Relaxed structures: Fm-3m Cu(111) on P-3m1 Ta2C(0001)

13 cells of Cu(111) on 9 of Ta2C(0001), with [4-1-3] along [11-20]; the film is strained by +2.3% and +2.3% in the plane and −1.5% along its normal. The learned potential PET-MAD placed the film on the substrate, for up to three pairs of terminations. DFT then relaxed up to 6 Å on each side of the interface, with the rest of the substrate held and the rest of the film rigid, and the same atoms of each slab alone.

The interface (C27Cu78Ta54), relaxed in r2SCAN+rVV10:
159
Lattice="9.3079 0 0 -4.6539 8.0609 0 0 0 38.4" pbc="T T F"
Ta 1.552 0.9 6.892
Ta 4.655 0.9 6.892
Ta 7.758 0.9 6.892
Ta 0.001 3.587 6.892
Ta 3.104 3.587 6.892
Ta 6.206 3.587 6.892
Ta -1.55 6.274 6.892
Ta 1.553 6.274 6.892
Ta 4.655 6.274 6.892
C 0.005 0.004 8.159
C 3.107 0.004 8.159
C 6.21 0.004 8.159
C -1.547 2.691 8.159
C 1.556 2.691 8.159
C 4.659 2.691 8.159
C -3.098 5.378 8.159
C 0.005 5.378 8.159
C 3.107 5.378 8.159
Ta 0.005 1.795 9.404
Ta 3.108 1.795 9.404
Ta 6.21 1.795 9.404
Ta -1.546 4.482 9.404
Ta 1.556 4.482 9.404
Ta 4.659 4.482 9.404
Ta -3.098 7.169 9.404
Ta 0.005 7.169 9.404
Ta 3.108 7.169 9.404
Ta 1.551 0.896 11.82
Ta 4.654 0.896 11.82
Ta 7.757 0.896 11.82
Ta 0 3.583 11.82
Ta 3.103 3.583 11.82
Ta 6.205 3.583 11.82
Ta -1.551 6.269 11.82
Ta 1.551 6.269 11.82
Ta 4.654 6.269 11.82
C 0 0 13.072
C 3.103 0 13.072
C 6.205 0 13.072
C -1.551 2.687 13.072
C 1.551 2.687 13.072
C 4.654 2.687 13.072
C -3.103 5.374 13.072
C 0 5.374 13.072
C 3.103 5.374 13.072
Ta 0 1.791 14.324
Ta 3.103 1.791 14.324
Ta 6.205 1.791 14.324
Ta -1.551 4.478 14.324
Ta 1.551 4.478 14.324
Ta 4.654 4.478 14.324
Ta -3.103 7.165 14.324
Ta 0 7.165 14.324
Ta 3.103 7.165 14.324
Ta 1.576 0.883 16.761
Ta 4.673 0.891 16.772
Ta 7.779 0.877 16.759
Ta 0.019 3.57 16.758
Ta 3.129 3.576 16.793
Ta 6.217 3.568 16.789
Ta -1.539 6.25 16.771
Ta 4.678 6.247 16.792
Ta 1.581 6.251 16.768
C 1.564 2.686 18.005
C 4.663 2.678 18.046
C 7.762 2.672 18.005
C -3.089 5.359 18.045
C 0.008 5.364 17.983
C 3.121 5.367 18.044
C -4.633 8.048 18.007
C 1.567 8.045 17.985
C -1.536 8.055 17.988
Ta 0.009 1.786 19.22
Ta 0.006 7.156 19.231
Ta 6.216 1.746 19.259
Ta 3.081 1.765 19.271
Ta -1.512 4.457 19.262
Ta 1.524 4.489 19.259
Ta 4.665 4.466 19.317
Ta -3.066 7.179 19.265
Ta 3.106 7.189 19.264
Cu 8.117 0.887 21.386
Cu 1.368 1.179 21.39
Cu 6.669 3.055 21.422
Cu -0.161 3.261 21.388
Cu 2.419 3.429 21.428
Cu 0.127 5.669 21.415
Cu 4.878 6.911 21.433
Cu -1.354 7.793 21.416
Cu 1.226 8.033 21.412
Cu 4.456 1.972 21.475
Cu -2.39 5.554 21.472
Cu 2.575 5.901 21.469
Cu 4.64 4.471 21.791
Cu 6.772 1.246 23.437
Cu -0.007 1.792 23.448
Cu 0.792 4.254 23.442
Cu -2.921 7.922 23.439
Cu 4.333 0.522 23.507
Cu 2.56 2.274 23.5
Cu -1.706 3.759 23.498
Cu -1.079 6.177 23.507
Cu 1.38 6.727 23.5
Cu 3.791 7.391 23.503
Cu 5.072 3.018 23.617
Cu 3.175 4.845 23.618
Cu 5.704 5.565 23.619
Cu 0.352 0.342 25.493
Cu 2.859 0.926 25.523
Cu 5.379 1.558 25.544
Cu 7.889 2.209 25.493
Cu 1.086 2.814 25.491
Cu -0.677 4.689 25.52
Cu 1.775 5.313 25.546
Cu 0.002 7.16 25.539
Cu 2.483 7.806 25.522
Cu 3.579 3.414 25.554
Cu 6.119 4.07 25.556
Cu 4.278 5.942 25.556
Cu -2.489 6.553 25.55
Cu 5.747 0.143 27.548
Cu 8.254 0.763 27.548
Cu 1.452 1.383 27.548
Cu 3.958 2.003 27.548
Cu 6.463 2.623 27.548
Cu -0.338 3.243 27.548
Cu 2.168 3.863 27.548
Cu 4.673 4.483 27.548
Cu -2.128 5.104 27.548
Cu 0.378 5.723 27.548
Cu 2.884 6.344 27.548
Cu -3.918 6.964 27.548
Cu -1.412 7.584 27.548
Cu 4.32 0.55 29.552
Cu 6.826 1.17 29.552
Cu 0.024 1.79 29.552
Cu 2.53 2.41 29.552
Cu 5.036 3.03 29.552
Cu -1.766 3.65 29.552
Cu 0.74 4.27 29.552
Cu 3.246 4.89 29.552
Cu 5.752 5.51 29.552
Cu -1.05 6.13 29.552
Cu 1.456 6.75 29.552
Cu 3.962 7.37 29.552
Cu -2.84 7.99 29.552
Cu 0.382 0.344 31.546
Cu 2.888 0.964 31.546
Cu 5.394 1.584 31.546
Cu 7.9 2.204 31.546
Cu 1.098 2.824 31.546
Cu 3.604 3.444 31.546
Cu 6.11 4.064 31.546
Cu -0.692 4.684 31.546
Cu 1.814 5.304 31.546
Cu 4.32 5.925 31.546
Cu -2.482 6.545 31.546
Cu 0.024 7.165 31.546
Cu 2.53 7.785 31.546

The strained slab of Fm-3m Cu(111) alone (Cu78), relaxed in r2SCAN+rVV10:
78
Lattice="9.3079 0 0 -4.6539 8.0609 0 0 0 23.04" pbc="T T F"
Cu 5.725 0.126 6.522
Cu 8.231 0.746 6.522
Cu 1.429 1.366 6.522
Cu 3.935 1.986 6.522
Cu 6.441 2.606 6.522
Cu -0.361 3.226 6.522
Cu 2.145 3.846 6.522
Cu 4.651 4.466 6.522
Cu -2.151 5.086 6.522
Cu 0.355 5.706 6.522
Cu 2.861 6.326 6.522
Cu -3.941 6.947 6.522
Cu -1.435 7.567 6.522
Cu 4.293 0.54 8.514
Cu 6.799 1.16 8.514
Cu -0.003 1.78 8.514
Cu 2.503 2.4 8.514
Cu 5.009 3.021 8.514
Cu -1.793 3.641 8.514
Cu 0.713 4.261 8.514
Cu 3.219 4.881 8.514
Cu 5.725 5.501 8.514
Cu -1.077 6.121 8.514
Cu 1.429 6.741 8.514
Cu 3.935 7.361 8.514
Cu -2.867 7.981 8.514
Cu 0.354 0.335 10.516
Cu 2.86 0.955 10.516
Cu 5.366 1.575 10.516
Cu 7.872 2.196 10.516
Cu 1.07 2.816 10.516
Cu 3.576 3.436 10.516
Cu 6.082 4.056 10.516
Cu -0.72 4.676 10.516
Cu 1.786 5.296 10.516
Cu 4.292 5.916 10.516
Cu -2.51 6.536 10.516
Cu -0.004 7.156 10.516
Cu 2.502 7.776 10.516
Cu 5.723 0.132 12.52
Cu 8.229 0.752 12.52
Cu 1.427 1.372 12.52
Cu 3.933 1.992 12.52
Cu 6.439 2.612 12.52
Cu -0.363 3.232 12.52
Cu 2.143 3.852 12.52
Cu 4.649 4.472 12.52
Cu -2.153 5.092 12.52
Cu 0.353 5.712 12.52
Cu 2.859 6.332 12.52
Cu -3.942 6.952 12.52
Cu -1.437 7.572 12.52
Cu 4.296 0.538 14.525
Cu 6.802 1.158 14.525
Cu 0 1.778 14.525
Cu 2.506 2.399 14.525
Cu 5.012 3.019 14.525
Cu -1.79 3.639 14.525
Cu 0.716 4.259 14.525
Cu 3.222 4.879 14.525
Cu 5.728 5.499 14.525
Cu -1.074 6.119 14.525
Cu 1.432 6.739 14.525
Cu 3.938 7.359 14.525
Cu -2.864 7.979 14.525
Cu 0.358 0.333 16.518
Cu 2.864 0.953 16.518
Cu 5.37 1.573 16.518
Cu 7.876 2.193 16.518
Cu 1.074 2.813 16.518
Cu 3.58 3.433 16.518
Cu 6.086 4.053 16.518
Cu -0.716 4.673 16.518
Cu 1.79 5.293 16.518
Cu 4.296 5.913 16.518
Cu -2.506 6.533 16.518
Cu 0 7.153 16.518
Cu 2.506 7.773 16.518
